Relaxed structures from a DFT study of Ge on Ta's site at the 1/2⟨111⟩ edge dislocation in Ta (Im-3m)

They can include metastable forms and reference structures, such as a clean host or a free molecule. Learned potentials proposed many of the starting structures, and made any amorphous part.

The defect in the dipole's cell (GeTa413), relaxed in PBEsol with the first 232 atoms held:
414
Lattice="32.7401 0 0 0.522 27.8847 -2.6796 0 0 8.0389" pbc="T T T"
Ta 11.855 17.828 -1.352
Ta 14.636 17.769 -1.359
Ta 6.124 22.392 -1.351
Ta 14.77 22.425 -1.352
Ta 9.01 22.459 -1.354
Ta 11.891 22.471 -1.352
Ta 20.839 26.683 -1.354
Ta 3.021 26.77 -1.357
Ta 6.016 26.922 -1.368
Ta 8.977 27.024 -1.365
Ta 6.289 17.736 -1.341
Ta 9.064 17.816 -1.35
Ta 17.841 26.846 -1.341
Ta 11.919 27.045 -1.347
Ta 14.866 26.98 -1.337
Ta 6.184 5.792 -0.051
Ta 9.29 5.956 -0.074
Ta 5.526 10.532 -0.064
Ta 8.22 10.731 -0.057
Ta 27.271 0.84 -0.009
Ta 24.329 0.877 -0.025
Ta 30.217 0.892 0.003
Ta 0.45 1.016 0.001
Ta 21.366 0.99 -0.026
Ta 18.372 1.148 -0.014
Ta 3.452 1.175 -0.011
Ta 6.456 1.334 -0.024
Ta 15.372 1.312 -0.002
Ta 9.433 1.44 -0.022
Ta 12.394 1.43 0
Ta 24.4 5.441 -0.013
Ta 27.278 5.415 -0.011
Ta 30.16 5.448 -0.01
Ta 0.31 5.53 -0.017
Ta 21.514 5.519 -0.007
Ta 3.221 5.647 -0.031
Ta 18.609 5.633 0.006
Ta 15.654 5.775 0.022
Ta 16.301 10.52 0.037
Ta 13.612 10.721 0.035
Ta 10.917 10.816 -0.008
Ta 8.166 15.443 -0.017
Ta 13.68 15.44 -0.005
Ta 10.923 15.487 -0.01
Ta 8.097 20.133 -0.005
Ta 13.757 20.134 -0.019
Ta 10.927 20.164 -0.012
Ta 5.075 24.625 -0.025
Ta 16.786 24.638 0.001
Ta 8.014 24.724 -0.022
Ta 13.852 24.733 -0.004
Ta 10.933 24.766 -0.014
Ta 12.561 5.95 0.053
Ta 7.46 8.271 1.176
Ta 10.058 8.4 1.231
Ta 26.304 3.124 1.326
Ta 29.222 3.143 1.336
Ta 23.382 3.18 1.318
Ta 32.152 3.226 1.341
Ta 20.44 3.291 1.316
Ta 2.375 3.358 1.334
Ta 17.459 3.445 1.331
Ta 5.379 3.523 1.317
Ta 14.437 3.62 1.349
Ta 8.407 3.675 1.308
Ta 11.422 3.705 1.332
Ta 2.052 7.918 1.29
Ta 4.8 8.064 1.252
Ta 7.261 13.045 1.297
Ta 10 13.134 1.318
Ta 15.557 17.735 1.316
Ta 7.211 17.77 1.335
Ta 9.994 17.827 1.328
Ta 12.784 17.816 1.326
Ta 7.087 22.419 1.327
Ta 15.732 22.398 1.326
Ta 9.971 22.469 1.326
Ta 12.85 22.462 1.329
Ta 1.018 26.662 1.331
Ta 4.022 26.824 1.318
Ta 18.84 26.792 1.334
Ta 15.854 26.941 1.343
Ta 7.006 26.964 1.311
Ta 9.959 27.041 1.319
Ta 12.899 27.032 1.338
Ta 17.931 8 1.388
Ta 15.235 8.176 1.435
Ta 15.479 12.982 1.357
Ta 12.756 13.113 1.352
Ta 12.629 8.385 1.503
Ta 4.202 5.692 2.644
Ta 7.202 5.856 2.614
Ta 10.363 5.958 2.646
Ta 6.424 10.602 2.617
Ta 9.121 10.777 2.63
Ta 28.251 0.848 2.677
Ta 22.357 0.944 2.652
Ta 25.311 0.855 2.658
Ta 31.204 0.927 2.684
Ta 1.449 1.067 2.677
Ta 19.371 1.094 2.661
Ta 4.454 1.229 2.664
Ta 16.371 1.258 2.674
Ta 7.45 1.376 2.654
Ta 13.385 1.398 2.68
Ta 10.42 1.453 2.664
Ta 25.359 5.426 2.667
Ta 28.238 5.42 2.67
Ta 22.477 5.488 2.669
Ta 31.122 5.47 2.668
Ta 1.277 5.566 2.659
Ta 19.581 5.592 2.681
Ta 16.645 5.724 2.694
Ta 13.601 5.907 2.734
Ta 17.199 10.456 2.713
Ta 14.51 10.66 2.716
Ta 11.815 10.803 2.696
Ta 6.336 15.366 2.664
Ta 14.595 15.405 2.675
Ta 9.084 15.467 2.664
Ta 11.843 15.481 2.672
Ta 6.216 20.083 2.682
Ta 9.04 20.15 2.671
Ta 14.699 20.112 2.657
Ta 11.871 20.161 2.666
Ta 3.096 24.533 2.661
Ta 17.771 24.595 2.679
Ta 6.058 24.664 2.655
Ta 8.988 24.746 2.66
Ta 14.828 24.707 2.678
Ta 11.906 24.763 2.67
Ta 8.321 8.349 3.827
Ta 5.696 8.124 3.917
Ta 27.276 3.122 4.009
Ta 21.424 3.248 3.995
Ta 24.357 3.154 4
Ta 30.196 3.165 4.017
Ta 0.395 3.265 4.02
Ta 3.371 3.411 4.008
Ta 18.457 3.39 4.005
Ta 6.389 3.582 3.99
Ta 15.448 3.561 4.022
Ta 9.412 3.696 3.997
Ta 12.428 3.689 4.02
Ta 2.975 7.963 3.957
Ta 10.906 8.393 4.021
Ta 5.456 12.93 3.983
Ta 16.379 12.921 4.033
Ta 8.17 13.087 3.979
Ta 10.92 13.139 4.009
Ta 13.668 13.081 4.038
Ta 8.136 17.797 4.011
Ta 10.925 17.831 4.008
Ta 13.711 17.797 4.004
Ta 5.159 22.36 4.012
Ta 8.049 22.442 4.005
Ta 13.809 22.446 4.009
Ta 16.695 22.367 4.003
Ta 10.931 22.473 4.006
Ta 2.019 26.716 4.007
Ta 19.839 26.737 4.01
Ta 5.021 26.875 3.994
Ta 16.845 26.896 4.022
Ta 7.993 26.998 3.992
Ta 10.939 27.048 4.005
Ta 13.882 27.01 4.021
Ta 18.849 7.953 4.055
Ta 16.126 8.109 4.093
Ta 13.497 8.335 4.184
Ta 26.291 0.843 5.343
Ta 23.344 0.906 5.332
Ta 20.37 1.039 5.337
Ta 17.372 1.202 5.349
Ta 5.456 1.284 5.339
Ta 8.444 1.413 5.335
Ta 26.318 5.417 5.347
Ta 29.198 5.43 5.35
Ta 23.439 5.462 5.347
Ta 32.085 5.498 5.346
Ta 2.246 5.605 5.333
Ta 5.189 5.74 5.317
Ta 8.249 5.922 5.276
Ta 4.627 10.466 5.299
Ta 7.32 10.672 5.3
Ta 10.018 10.806 5.327
Ta 7.25 15.409 5.342
Ta 10.004 15.482 5.346
Ta 12.814 20.15 5.343
Ta 15.638 20.085 5.333
Ta 9.983 20.16 5.349
Ta 4.088 24.581 5.337
Ta 7.038 24.697 5.336
Ta 9.961 24.76 5.342
Ta 29.233 0.866 5.36
Ta 32.195 0.968 5.363
Ta 2.45 1.121 5.352
Ta 11.407 1.449 5.353
Ta 14.378 1.357 5.36
Ta 20.549 5.554 5.356
Ta 17.63 5.677 5.368
Ta 14.644 5.837 5.394
Ta 11.507 5.959 5.377
Ta 15.404 10.589 5.397
Ta 12.712 10.77 5.39
Ta 15.508 15.362 5.352
Ta 12.762 15.465 5.354
Ta 7.156 20.11 5.358
Ta 18.76 24.547 5.355
Ta 15.805 24.675 5.359
Ta 12.879 24.753 5.352
Ta 9.189 8.391 6.52
Ta 3.892 8.011 6.624
Ta 6.586 8.191 6.572
Ta 25.331 3.135 6.682
Ta 28.249 3.129 6.692
Ta 22.405 3.211 6.675
Ta 31.172 3.193 6.699
Ta 1.382 3.31 6.697
Ta 19.451 3.338 6.679
Ta 4.373 3.466 6.682
Ta 16.456 3.501 6.696
Ta 7.401 3.637 6.664
Ta 10.419 3.708 6.684
Ta 13.432 3.663 6.708
Ta 19.771 7.909 6.722
Ta 6.357 12.991 6.659
Ta 14.575 13.037 6.719
Ta 9.083 13.117 6.666
Ta 11.839 13.132 6.7
Ta 17.023 8.051 6.76
Ta 14.357 8.252 6.83
Ta 11.758 8.401 6.805
Ta 25.512 17.109 -1.441
Ta 22.825 17.301 -1.423
Ta 20.118 17.489 -1.397
Ta 17.392 17.65 -1.375
Ta 26.7 21.9 -1.387
Ta 23.561 22.052 -1.405
Ta 20.579 22.205 -1.379
Ta 17.66 22.331 -1.361
Ta 26.804 26.433 -1.359
Ta 23.836 26.527 -1.365
Ta 28.194 17.093 -1.306
Ta 30.876 17.24 -1.298
Ta 0.831 17.427 -1.293
Ta 3.542 17.598 -1.319
Ta 29.978 21.987 -1.268
Ta 33.022 22.153 -1.315
Ta 3.222 22.284 -1.336
Ta 29.763 26.477 -1.338
Ta 32.755 26.609 -1.342
Ta 24.722 19.548 -0.22
Ta 22.087 19.778 -0.11
Ta 19.362 19.929 -0.066
Ta 24.493 10.09 -0.01
Ta 27.282 10.055 -0.012
Ta 30.071 10.093 -0.014
Ta 21.73 10.195 0.001
Ta 32.836 10.2 -0.026
Ta 2.825 10.348 -0.047
Ta 18.999 10.339 0.02
Ta 27.286 14.74 -0.012
Ta 24.556 14.82 -0.042
Ta 30.018 14.819 0.018
Ta 21.84 14.97 -0.043
Ta 32.734 14.969 0.018
Ta 2.702 15.148 0.005
Ta 19.135 15.146 -0.029
Ta 5.423 15.317 -0.012
Ta 16.419 15.313 -0.011
Ta 27.293 19.48 -0.014
Ta 2.487 19.924 0.043
Ta 5.277 20.05 0.007
Ta 16.576 20.052 -0.031
Ta 25.789 24.195 -0.027
Ta 28.797 24.19 0.005
Ta 22.766 24.325 -0.029
Ta 31.822 24.312 0.008
Ta 2.1 24.481 -0.011
Ta 19.755 24.496 -0.011
Ta 32.499 19.772 0.089
Ta 29.863 19.543 0.199
Ta 24.605 21.993 1.248
Ta 26.335 7.724 1.33
Ta 29.169 7.739 1.322
Ta 23.508 7.776 1.338
Ta 31.994 7.806 1.315
Ta 26.366 12.412 1.33
Ta 29.132 12.397 1.317
Ta 23.608 12.486 1.314
Ta 31.87 12.529 1.336
Ta 20.887 12.632 1.328
Ta 1.848 12.69 1.322
Ta 18.181 12.8 1.343
Ta 4.554 12.869 1.309
Ta 26.382 17.092 1.281
Ta 23.703 17.242 1.276
Ta 21.011 17.428 1.272
Ta 18.303 17.6 1.296
Ta 21.566 22.163 1.295
Ta 4.192 22.323 1.338
Ta 18.63 22.293 1.313
Ta 27.789 26.431 1.334
Ta 24.83 26.487 1.315
Ta 30.758 26.514 1.343
Ta 21.84 26.628 1.32
Ta 20.699 7.87 1.352
Ta 29.065 17.108 1.417
Ta 31.756 17.298 1.401
Ta 1.726 17.487 1.375
Ta 4.453 17.65 1.351
Ta 27.876 21.9 1.365
Ta 31.024 22.043 1.386
Ta 1.271 22.195 1.358
Ta 25.546 19.547 2.438
Ta 1.011 10.244 2.648
Ta 3.727 10.406 2.625
Ta 22.75 14.917 2.636
Ta 20.035 15.085 2.644
Ta 22.96 19.703 2.556
Ta 20.276 19.887 2.601
Ta 17.507 20.015 2.642
Ta 23.776 24.268 2.648
Ta 25.42 10.07 2.667
Ta 28.213 10.055 2.67
Ta 30.997 10.124 2.665
Ta 22.647 10.156 2.677
Ta 19.905 10.287 2.693
Ta 28.221 14.699 2.655
Ta 25.47 14.791 2.654
Ta 30.932 14.858 2.708
Ta 0.903 15.026 2.691
Ta 3.61 15.208 2.679
Ta 17.323 15.26 2.663
Ta 0.652 19.829 2.748
Ta 3.411 19.971 2.706
Ta 26.794 24.168 2.661
Ta 29.803 24.208 2.693
Ta 20.753 24.44 2.664
Ta 32.834 24.37 2.681
Ta 28.114 19.413 2.821
Ta 30.704 19.632 2.837
Ta 24.607 17.187 3.933
Ta 27.281 7.721 4.007
Ta 0.189 7.843 3.99
Ta 21.633 7.836 4.024
Ta 24.449 7.753 4.015
Ta 30.112 7.756 4
Ta 27.283 12.383 4.006
Ta 24.531 12.455 3.996
Ta 30.036 12.457 4.017
Ta 21.795 12.581 4.001
Ta 32.774 12.584 4.013
Ta 2.751 12.749 3.997
Ta 19.082 12.743 4.018
Ge 27.287 16.897 4.007
Ta 21.901 17.365 3.952
Ta 2.634 17.545 4.047
Ta 19.21 17.547 3.97
Ta 5.367 17.694 4.024
Ta 16.478 17.694 3.991
Ta 25.668 21.914 3.957
Ta 22.555 22.112 3.969
Ta 2.251 22.243 4.03
Ta 19.599 22.252 3.987
Ta 28.775 26.444 4.02
Ta 25.818 26.45 3.995
Ta 22.842 26.572 3.996
Ta 31.753 26.556 4.021
Ta 29.968 17.187 4.082
Ta 32.68 17.362 4.065
Ta 28.915 21.912 4.06
Ta 32.03 22.103 4.051
Ta 26.472 19.411 5.193
Ta 23.882 19.636 5.183
Ta 26.352 10.054 5.345
Ta 29.145 10.072 5.347
Ta 31.919 10.16 5.337
Ta 1.921 10.295 5.32
Ta 23.642 14.859 5.307
Ta 20.931 15.026 5.323
Ta 18.228 15.205 5.336
Ta 21.195 19.835 5.27
Ta 18.439 19.975 5.311
Ta 24.785 24.216 5.325
Ta 21.757 24.385 5.337
Ta 23.57 10.12 5.35
Ta 20.815 10.238 5.365
Ta 18.098 10.396 5.387
Ta 26.352 14.697 5.359
Ta 29.101 14.791 5.36
Ta 31.824 14.916 5.379
Ta 1.8 15.086 5.37
Ta 4.516 15.263 5.353
Ta 1.571 19.882 5.417
Ta 4.344 20.012 5.374
Ta 27.791 24.166 5.355
Ta 30.811 24.258 5.371
Ta 1.099 24.426 5.355
Ta 31.625 19.697 5.463
Ta 29.037 19.549 5.578
Ta 25.392 7.737 6.692
Ta 28.226 7.726 6.684
Ta 22.568 7.801 6.7
Ta 31.054 7.781 6.677
Ta 1.124 7.878 6.661
Ta 25.434 12.396 6.695
Ta 28.2 12.411 6.682
Ta 22.698 12.527 6.678
Ta 30.959 12.487 6.7
Ta 0.944 12.636 6.685
Ta 19.984 12.684 6.692
Ta 3.653 12.806 6.672
Ta 17.281 12.86 6.707

The defect in the dipole's cell (GeTa413), relaxed in PBEsol with the first 232 atoms held:
414
Lattice="32.7401 0 0 0.522 27.8847 -2.6796 0 0 8.0389" pbc="T T T"
Ta 25.494 17.116 -1.394
Ta 26.711 21.93 -1.378
Ta 26.803 26.438 -1.357
Ta 23.833 26.528 -1.364
Ta 3.021 26.77 -1.357
Ta 28.187 17.083 -1.33
Ta 30.885 17.22 -1.304
Ta 0.838 17.426 -1.303
Ta 29.965 21.97 -1.281
Ta 33.022 22.151 -1.322
Ta 29.767 26.477 -1.339
Ta 32.755 26.607 -1.344
Ta 24.707 19.549 -0.19
Ta 6.184 5.792 -0.051
Ta 9.29 5.956 -0.074
Ta 5.526 10.532 -0.064
Ta 27.271 0.84 -0.009
Ta 24.329 0.877 -0.025
Ta 30.217 0.892 0.003
Ta 0.45 1.016 0.001
Ta 21.366 0.99 -0.026
Ta 3.452 1.175 -0.011
Ta 24.4 5.441 -0.013
Ta 27.278 5.415 -0.011
Ta 30.16 5.448 -0.01
Ta 0.31 5.53 -0.017
Ta 21.514 5.519 -0.007
Ta 3.221 5.647 -0.031
Ta 18.609 5.633 0.006
Ta 15.654 5.775 0.022
Ta 24.496 10.09 -0.008
Ta 27.282 10.057 -0.012
Ta 30.071 10.093 -0.016
Ta 21.73 10.191 0.004
Ta 32.836 10.195 -0.029
Ta 2.827 10.346 -0.049
Ta 18.999 10.337 0.022
Ta 27.287 14.749 -0.013
Ta 24.538 14.805 -0.042
Ta 30.036 14.803 0.017
Ta 32.749 14.962 0.012
Ta 27.296 19.495 -0.019
Ta 25.784 24.198 -0.024
Ta 28.8 24.193 -0.001
Ta 31.823 24.31 0.005
Ta 2.1 24.481 -0.013
Ta 12.561 5.95 0.053
Ta 32.509 19.768 0.077
Ta 29.882 19.544 0.167
Ta 7.46 8.271 1.176
Ta 10.058 8.4 1.231
Ta 26.304 3.124 1.326
Ta 29.222 3.143 1.336
Ta 23.382 3.18 1.318
Ta 32.152 3.226 1.341
Ta 20.44 3.291 1.316
Ta 2.375 3.358 1.334
Ta 17.459 3.445 1.331
Ta 5.379 3.523 1.317
Ta 14.437 3.62 1.349
Ta 8.407 3.675 1.308
Ta 11.422 3.705 1.332
Ta 26.337 7.727 1.329
Ta 29.168 7.74 1.324
Ta 23.509 7.775 1.338
Ta 31.992 7.807 1.313
Ta 2.052 7.918 1.29
Ta 4.8 8.064 1.252
Ta 26.363 12.407 1.323
Ta 29.122 12.422 1.332
Ta 23.611 12.481 1.321
Ta 31.87 12.525 1.331
Ta 1.853 12.686 1.319
Ta 26.391 17.084 1.301
Ta 24.613 21.978 1.26
Ta 27.791 26.436 1.332
Ta 24.826 26.488 1.315
Ta 30.761 26.514 1.341
Ta 1.018 26.662 1.331
Ta 20.7 7.869 1.353
Ta 17.931 8 1.388
Ta 15.235 8.176 1.435
Ta 29.084 17.113 1.366
Ta 31.781 17.29 1.379
Ta 1.737 17.488 1.371
Ta 27.856 21.93 1.352
Ta 31.011 22.037 1.38
Ta 1.268 22.199 1.351
Ta 12.629 8.385 1.503
Ta 25.575 19.501 2.494
Ta 4.202 5.692 2.644
Ta 7.202 5.856 2.614
Ta 10.363 5.958 2.646
Ta 1.011 10.242 2.645
Ta 3.728 10.404 2.624
Ta 6.424 10.602 2.617
Ta 25.45 14.774 2.645
Ta 23.775 24.265 2.647
Ta 28.251 0.848 2.677
Ta 22.357 0.944 2.652
Ta 25.311 0.855 2.658
Ta 31.204 0.927 2.684
Ta 1.449 1.067 2.677
Ta 4.454 1.229 2.664
Ta 25.359 5.426 2.667
Ta 28.238 5.42 2.67
Ta 22.477 5.488 2.669
Ta 31.122 5.47 2.668
Ta 1.277 5.566 2.659
Ta 19.581 5.592 2.681
Ta 16.645 5.724 2.694
Ta 13.601 5.907 2.734
Ta 25.423 10.071 2.669
Ta 28.213 10.061 2.667
Ta 30.996 10.12 2.661
Ta 22.649 10.151 2.679
Ta 19.905 10.285 2.695
Ta 28.207 14.755 2.678
Ta 30.944 14.846 2.698
Ta 0.909 15.026 2.688
Ta 0.666 19.828 2.743
Ta 26.79 24.183 2.664
Ta 29.805 24.215 2.688
Ta 32.833 24.369 2.678
Ta 28.145 19.488 2.77
Ta 30.743 19.623 2.818
Ta 8.321 8.349 3.827
Ta 5.696 8.124 3.917
Ta 25.653 21.937 3.944
Ta 27.276 3.122 4.009
Ta 21.424 3.248 3.995
Ta 24.357 3.154 4
Ta 30.196 3.165 4.017
Ta 0.395 3.265 4.02
Ta 3.371 3.411 4.008
Ta 18.457 3.39 4.005
Ta 6.389 3.582 3.99
Ta 15.448 3.561 4.022
Ta 9.412 3.696 3.997
Ta 12.428 3.689 4.02
Ta 27.281 7.724 4.008
Ta 0.189 7.84 3.988
Ta 21.633 7.833 4.026
Ta 24.45 7.754 4.015
Ta 30.111 7.757 4.001
Ta 2.975 7.963 3.957
Ta 10.906 8.393 4.021
Ta 24.526 12.447 4
Ta 27.283 12.402 4.006
Ta 30.04 12.447 4.013
Ta 21.789 12.573 4.006
Ta 32.78 12.575 4.008
Ta 2.755 12.745 3.994
Ta 27.288 17.072 4.005
Ta 24.593 17.164 3.961
Ta 32.027 22.1 4.046
Ta 28.777 26.449 4.018
Ta 25.816 26.456 3.996
Ta 22.84 26.574 3.997
Ta 31.755 26.557 4.019
Ta 2.019 26.716 4.007
Ta 18.849 7.953 4.055
Ta 16.126 8.109 4.093
Ta 29.986 17.161 4.052
Ta 32.679 17.36 4.059
Ta 28.924 21.933 4.071
Ta 13.497 8.335 4.184
Ta 26.445 19.487 5.234
Ta 26.291 0.843 5.343
Ta 23.344 0.906 5.332
Ta 20.37 1.039 5.337
Ta 26.318 5.417 5.347
Ta 29.198 5.43 5.35
Ta 23.439 5.462 5.347
Ta 32.085 5.498 5.346
Ta 2.246 5.605 5.333
Ta 5.189 5.74 5.317
Ta 8.249 5.922 5.276
Ta 26.352 10.06 5.348
Ta 29.143 10.073 5.346
Ta 31.918 10.155 5.336
Ta 1.921 10.292 5.318
Ta 4.627 10.466 5.299
Ta 23.631 14.848 5.316
Ta 26.367 14.756 5.335
Ta 24.78 24.224 5.327
Ta 29.233 0.866 5.36
Ta 32.195 0.968 5.363
Ta 2.45 1.121 5.352
Ta 20.549 5.554 5.356
Ta 17.63 5.677 5.368
Ta 14.644 5.837 5.394
Ta 11.507 5.959 5.377
Ta 23.571 10.117 5.355
Ta 20.815 10.236 5.369
Ta 29.124 14.773 5.369
Ta 31.848 14.901 5.376
Ta 1.809 15.088 5.364
Ta 27.793 24.181 5.35
Ta 30.811 24.254 5.37
Ta 1.099 24.425 5.352
Ta 29.014 19.499 5.517
Ta 31.619 19.701 5.46
Ta 9.189 8.391 6.52
Ta 3.892 8.011 6.624
Ta 6.586 8.191 6.572
Ta 25.331 3.135 6.682
Ta 28.249 3.129 6.692
Ta 22.405 3.211 6.675
Ta 31.172 3.193 6.699
Ta 1.382 3.31 6.697
Ta 19.451 3.338 6.679
Ta 4.373 3.466 6.682
Ta 16.456 3.501 6.696
Ta 7.401 3.637 6.664
Ta 10.419 3.708 6.684
Ta 13.432 3.663 6.708
Ta 25.393 7.737 6.691
Ta 28.225 7.728 6.686
Ta 22.569 7.802 6.701
Ta 31.052 7.78 6.677
Ta 1.123 7.877 6.66
Ta 19.771 7.909 6.722
Ta 25.444 12.422 6.681
Ta 28.203 12.407 6.689
Ta 22.698 12.524 6.682
Ta 30.956 12.482 6.692
Ta 0.948 12.629 6.683
Ta 3.656 12.804 6.67
Ta 17.023 8.051 6.76
Ta 14.357 8.252 6.83
Ta 11.758 8.401 6.805
Ta 22.801 17.295 -1.402
Ta 20.103 17.49 -1.393
Ta 17.379 17.655 -1.377
Ta 14.637 17.773 -1.357
Ta 23.568 22.046 -1.4
Ta 20.571 22.209 -1.373
Ta 17.648 22.323 -1.364
Ta 9.02 22.453 -1.351
Ta 20.838 26.682 -1.353
Ta 6.016 26.921 -1.369
Ta 8.979 27.018 -1.369
Ta 3.545 17.599 -1.321
Ta 6.291 17.735 -1.338
Ta 9.072 17.815 -1.346
Ta 11.855 17.824 -1.348
Ta 3.225 22.286 -1.336
Ta 6.129 22.391 -1.347
Ta 14.766 22.423 -1.348
Ta 11.892 22.477 -1.345
Ta 17.841 26.844 -1.34
Ta 11.92 27.043 -1.349
Ta 14.867 26.977 -1.335
Ta 8.22 10.73 -0.057
Ta 22.078 19.774 -0.099
Ta 19.354 19.931 -0.06
Ta 18.371 1.145 -0.013
Ta 6.458 1.331 -0.025
Ta 15.371 1.31 -0.002
Ta 9.434 1.438 -0.023
Ta 12.394 1.43 0
Ta 16.301 10.521 0.037
Ta 13.612 10.722 0.033
Ta 10.917 10.818 -0.007
Ta 21.824 14.966 -0.038
Ta 2.711 15.147 0.002
Ta 19.124 15.147 -0.027
Ta 5.426 15.318 -0.011
Ta 16.417 15.311 -0.006
Ta 8.167 15.445 -0.018
Ta 10.922 15.479 -0.003
Ta 13.675 15.452 -0.009
Ta 2.493 19.928 0.039
Ta 16.571 20.05 -0.045
Ta 5.286 20.051 0.011
Ta 8.11 20.13 -0.008
Ta 13.756 20.134 -0.006
Ta 10.928 20.16 -0.021
Ta 22.761 24.322 -0.027
Ta 19.753 24.494 -0.007
Ta 5.078 24.624 -0.024
Ta 16.789 24.639 0.008
Ta 8.018 24.72 -0.023
Ta 13.847 24.721 -0.008
Ta 10.931 24.77 -0.007
Ta 20.883 12.627 1.331
Ta 18.177 12.8 1.345
Ta 4.557 12.867 1.307
Ta 7.263 13.047 1.298
Ta 10.001 13.135 1.316
Ta 12.756 13.122 1.35
Ta 23.695 17.224 1.279
Ta 21.003 17.43 1.281
Ta 18.294 17.602 1.298
Ta 15.545 17.744 1.317
Ta 7.218 17.77 1.337
Ta 10.008 17.835 1.33
Ta 12.785 17.823 1.326
Ta 21.56 22.16 1.301
Ta 4.196 22.324 1.337
Ta 18.619 22.291 1.312
Ta 7.097 22.416 1.33
Ta 15.716 22.389 1.329
Ta 9.987 22.457 1.325
Ta 12.85 22.454 1.329
Ta 21.839 26.626 1.322
Ta 4.023 26.824 1.319
Ta 18.838 26.79 1.335
Ta 15.851 26.94 1.346
Ta 7.008 26.962 1.311
Ta 9.961 27.038 1.317
Ta 12.899 27.024 1.339
Ta 15.477 12.984 1.358
Ta 4.457 17.65 1.351
Ta 9.122 10.777 2.63
Ta 22.726 14.903 2.638
Ta 20.025 15.089 2.649
Ta 22.969 19.709 2.558
Ta 20.267 19.886 2.604
Ta 17.493 20.014 2.647
Ta 11.871 20.159 2.648
Ta 19.372 1.094 2.662
Ta 16.372 1.257 2.674
Ta 7.45 1.377 2.654
Ta 13.385 1.398 2.68
Ta 10.42 1.452 2.665
Ta 17.199 10.455 2.713
Ta 14.509 10.662 2.715
Ta 11.815 10.804 2.696
Ta 3.615 15.207 2.677
Ta 17.321 15.262 2.667
Ta 6.338 15.367 2.666
Ta 14.596 15.398 2.667
Ta 9.082 15.465 2.659
Ta 11.848 15.494 2.677
Ta 3.417 19.972 2.706
Ta 6.22 20.082 2.684
Ta 9.041 20.146 2.685
Ta 14.697 20.107 2.665
Ta 20.749 24.438 2.666
Ta 3.1 24.532 2.662
Ta 17.767 24.59 2.682
Ta 6.06 24.663 2.654
Ta 8.985 24.747 2.653
Ta 11.911 24.749 2.675
Ta 14.83 24.713 2.673
Ta 19.079 12.74 4.021
Ta 5.457 12.931 3.983
Ta 16.377 12.925 4.034
Ta 8.171 13.086 3.98
Ta 10.919 13.143 4.009
Ta 13.666 13.086 4.039
Ta 21.904 17.365 3.958
Ta 2.639 17.546 4.045
Ta 19.204 17.549 3.97
Ta 5.375 17.694 4.024
Ta 16.467 17.696 3.989
Ta 8.148 17.8 4.015
Ta 10.925 17.835 4.009
Ta 13.709 17.795 4.001
Ta 22.555 22.11 3.972
Ta 2.25 22.243 4.027
Ta 19.594 22.251 3.987
Ta 5.168 22.361 4.012
Ta 8.063 22.432 4.01
Ta 16.684 22.36 4.002
Ta 10.939 22.465 4.007
Ta 13.81 22.454 4.004
Ta 19.839 26.735 4.011
Ta 5.022 26.874 3.995
Ta 16.844 26.891 4.026
Ta 7.994 26.996 3.993
Ta 10.939 27.044 4.005
Ta 13.88 27.009 4.024
Ta 23.845 19.631 5.202
Ta 5.457 1.284 5.338
Ta 8.444 1.412 5.334
Ta 7.321 10.673 5.3
Ta 10.02 10.807 5.327
Ta 20.925 15.029 5.325
Ta 18.221 15.208 5.339
Ta 7.255 15.412 5.342
Ta 15.5 15.37 5.35
Ta 10.012 15.49 5.348
Ta 21.18 19.835 5.272
Ta 18.439 19.973 5.311
Ge 12.805 20.149 5.339
Ta 15.635 20.082 5.329
Ta 21.753 24.383 5.339
Ta 4.091 24.58 5.338
Ta 7.045 24.692 5.335
Ta 9.972 24.746 5.341
Ta 17.373 1.203 5.35
Ta 11.408 1.449 5.354
Ta 14.378 1.357 5.359
Ta 18.097 10.396 5.388
Ta 15.403 10.591 5.397
Ta 12.712 10.772 5.389
Ta 4.519 15.263 5.352
Ta 12.763 15.473 5.354
Ta 1.575 19.88 5.411
Ta 4.348 20.014 5.377
Ta 7.148 20.107 5.359
Ta 9.978 20.158 5.355
Ta 18.753 24.543 5.358
Ta 12.879 24.743 5.353
Ta 15.794 24.663 5.361
Ta 19.98 12.683 6.694
Ta 17.278 12.857 6.707
Ta 6.358 12.992 6.658
Ta 14.576 13.041 6.717
Ta 9.084 13.12 6.664
Ta 11.84 13.136 6.697
